Relaxed surfaces of Hf5Si3 (P63/mcm)

Miller indices refer to the conventional cell with roughly a = 7.8 Å, c = 5.5 Å. A slab's termination, or an adsorbate's site, needn't be the most stable one. Unless it was free, the lattice is the bulk crystal's, which may come from another functional.

A (21-32) slab (60 Hf and 36 Si atoms), relaxed in r2SCAN:
96
Lattice="9.5836 0 0 3.3187 16.319 0 0 0 26.6658" pbc="T T F"
Si 1.31 4.856 7.571
Hf 2.239 0.172 7.942
Hf 5.213 11.215 8.247
Hf 9.711 2.525 8.343
Hf 3.309 3.109 8.273
Si 5.007 8.504 8.301
Hf 3.214 6.482 8.428
Si 7.75 11.646 8.371
Si 5.312 13.963 8.834
Hf 8.114 14.259 8.802
Hf 6.524 6.198 8.875
Si 4.664 0.856 8.98
Hf 9.698 6.972 9.141
Si 10.773 14.209 9.444
Hf 6.421 2.91 9.474
Hf 2.53 9.428 9.618
Hf 7.306 9.367 9.643
Si 8.517 4.595 9.839
Hf 3.315 15.888 10.029
Si 4.496 4.798 10.137
Hf 9.714 11.743 10.089
Hf 3.299 12.513 10.054
Si 1.773 1.628 10.164
Hf 1.723 4.393 10.267
Hf 6.523 15.612 10.768
Hf 6.398 0.061 10.926
Si 2.132 7.089 10.907
Hf 4.925 7.459 10.879
Si 4.841 10.272 10.875
Hf 6.534 12.351 10.942
Si 7.677 7.265 11.214
Hf 4.053 2.474 11.465
Hf 8.881 2.487 11.466
Si 8.614 13.927 11.578
Hf 9.703 8.915 11.936
Hf 6.479 4.852 11.96
Si 11.444 10.973 11.957
Si 4.497 14.195 12.007
Hf 9.703 5.626 12.132
Hf 11.362 13.718 12.102
Si 8.471 0.105 12.68
Hf 1.669 0.56 12.703
Hf 3.343 8.765 12.735
Si 1.591 3.364 12.81
Hf 3.312 5.446 12.896
Hf 6.51 9.546 12.904
Si 4.413 0.358 13.073
Hf 4.172 11.854 13.319
Hf 8.917 11.895 13.347
Si 5.357 7.072 13.593
Hf 6.458 1.984 13.77
Hf 6.579 14.203 13.762
Si 8.179 4.066 13.856
Hf 9.745 14.983 13.931
Hf 8.1 6.869 13.962
Si 10.883 7.324 13.986
Hf 9.651 1.804 14.534
Hf 11.31 10.031 14.564
Hf 3.291 2.577 14.706
Si 8.591 9.554 14.659
Si 11.228 12.776 14.709
Hf 3.385 14.834 14.729
Si 4.474 9.822 15.088
Hf 10.472 4.943 15.199
Hf 5.716 4.956 15.201
Si 2.093 0.165 15.452
Hf 3.372 7.369 15.74
Hf 6.555 11.398 15.724
Si 7.638 0.341 15.759
Si 8.247 13.477 15.791
Hf 8.163 16.29 15.787
Hf 6.566 8.136 15.898
Hf 8.047 3.036 16.399
Si 5.274 2.632 16.529
Si 7.997 5.802 16.501
Hf 9.773 7.861 16.637
Hf 9.789 11.236 16.611
Hf 3.374 12.006 16.577
Si 1.253 2.835 16.827
Hf 10.559 14.32 17.048
Hf 5.783 14.382 17.023
Hf 3.349 4.52 17.192
Si 2.316 9.54 17.221
Hf 9.655 0.458 17.524
Si 5.106 6.573 17.685
Hf 3.246 1.232 17.791
Si 7.776 9.786 17.832
Hf 4.974 9.49 17.864
Hf 6.556 0.948 18.238
Hf 9.643 4.905 18.323
Si 5.339 12.103 18.295
Hf 6.46 4.32 18.392
Hf 7.875 12.534 18.419
Si 8.081 15.245 18.365
Hf 7.531 7.258 18.723
Si 8.46 2.573 19.095

A (11-21) slab (40 Hf and 24 Si atoms), relaxed in r2SCAN with the first 23 atoms held:
64
Lattice="9.5836 0 0 -0.0931 9.5832 0 0 0 27.427" pbc="T T F"
Hf 6.232 6.293 11.61
Hf 9.458 2.32 12.381
Hf 6.265 3.1 12.39
Hf 3.039 6.295 12.39
Hf 9.43 7.075 12.399
Hf 2.228 9.48 12.381
Hf 6.983 9.498 12.399
Hf 3.072 3.102 13.17
Si 4.775 1.043 13.538
Si 0.997 4.785 13.538
Si 5.082 5.131 13.888
Hf 7.831 4.682 13.987
Hf 4.606 7.876 13.987
Si 7.355 7.427 14.086
Si 7.755 1.932 14.436
Si 1.856 7.773 14.436
Hf 9.365 9.456 14.804
Hf 3.072 0.655 15.593
Hf 0.625 3.078 15.593
Hf 5.454 3.06 15.575
Hf 3.007 5.483 15.575
Hf 9.397 6.263 15.584
Hf 6.172 9.458 15.584
Hf 7.94 1.218 7.541
Hf 1.141 7.952 7.541
Si 8.159 8.238 7.534
Si 1.139 1.15 7.8
Si 5.322 1.493 8.141
Si 1.441 5.336 8.141
Hf 3.152 3.183 8.542
Hf 9.451 3.171 9.082
Hf 3.079 9.481 9.082
Hf 6.336 3.926 9.209
Hf 3.865 6.374 9.209
Hf 8.659 6.325 9.264
Hf 6.24 8.72 9.264
Hf 9.382 9.473 10.049
Si 7.41 1.615 10.282
Si 1.543 7.425 10.282
Si 1.896 1.915 10.625
Hf 4.653 1.505 10.82
Hf 1.46 4.668 10.82
Si 4.248 4.289 10.877
Si 8.295 4.586 11.232
Si 4.505 8.339 11.232
Hf 6.18 6.241 16.436
Si 7.94 4.229 16.81
Si 4.151 7.981 16.81
Si 8.196 8.276 17.057
Hf 7.885 1.479 17.152
Hf 1.403 7.899 17.152
Si 1.085 1.096 17.36
Si 5.123 1.343 17.622
Si 1.294 5.136 17.622
Hf 3.062 3.092 17.75
Hf 6.159 3.715 18.729
Hf 3.655 6.195 18.729
Hf 8.643 6.26 18.757
Hf 6.176 8.703 18.757
Hf 9.515 3.109 18.87
Hf 3.016 9.545 18.87
Hf 9.29 9.381 19.365
Si 7.456 1.573 19.864
Si 1.5 7.471 19.864
